Relaxed surfaces of SrY2Si3O10 (P-1)

Miller indices refer to the conventional cell with roughly a = 6.8 Å, b = 6.9 Å, c = 9.3 Å, alpha = 72.4°, beta = 86.4°, gamma = 88.4°. A slab's termination, or an adsorbate's site, needn't be the most stable one. Unless it was free, the lattice is the bulk crystal's, which may come from another functional.

A (010) slab (40 O, 12 Si, 4 Sr and 8 Y atoms), relaxed in r2SCAN+rVV10:
64
Lattice="6.7339 0 0 -0.5755 9.2241 0 0 0 27.8503" pbc="T T F"
O 1.744 0.817 8.077
Sr 6.073 1.657 8.328
O 4.072 8.508 8.265
O 3.798 2.611 8.615
O 6.238 4.248 8.638
O -0.143 7.443 8.704
O 2.032 5.436 8.803
Si 2.505 1.775 9.131
Y 4.152 4.757 9.098
Y 1.926 8.018 9.057
Si 5.186 7.92 9.283
Si 0.882 4.487 9.447
O 1.405 2.915 9.659
O 4.43 6.759 10.144
O 6.15 0.039 10.246
O 2.843 0.714 10.333
O 0.573 4.993 10.995
O 3.805 4.337 11.153
O 1.844 7.397 11.302
O 5.244 2.129 11.554
Si 5.809 0.579 11.738
Si 0.929 6.258 12.028
Si 4.13 3.167 12.215
Y 4.159 6.314 12.395
Y 2.552 0.17 12.476
O 4.191 8.809 12.483
O 0.4 0.782 12.633
O 6.267 6.789 12.577
O 2.889 2.337 12.802
Sr 0.584 3.369 13.133
O 1.942 5.597 13.149
O 4.82 3.973 13.444
O 1.359 8.238 14.406
O 4.238 6.614 14.701
Sr 5.596 8.841 14.717
O 3.866 0.649 15.049
O 6.355 2.204 15.218
O -0.087 5.421 15.274
Y 4.203 2.817 15.374
O 1.989 3.401 15.367
Y 2.021 5.896 15.456
Si 2.05 9.044 15.635
Si 5.251 5.952 15.823
Si 0.946 2.407 16.112
O 1.511 0.857 16.296
O 4.336 4.814 16.548
O 2.375 7.873 16.697
O 5.607 7.217 16.856
O 3.913 2.272 17.518
O 0.605 2.948 17.604
O 1.749 5.451 17.706
O 5.35 0.071 18.192
Si 5.297 7.723 18.403
Si 0.994 4.29 18.567
Si 4.25 1.211 18.719
Y 4.254 4.192 18.793
Y 2.028 7.453 18.753
O 4.148 6.775 19.047
O 6.323 4.767 19.146
O 2.957 0.375 19.235
O -0.059 7.962 19.213
Sr 0.682 1.33 19.522
O 2.108 3.702 19.586
O 5.011 2.169 19.774
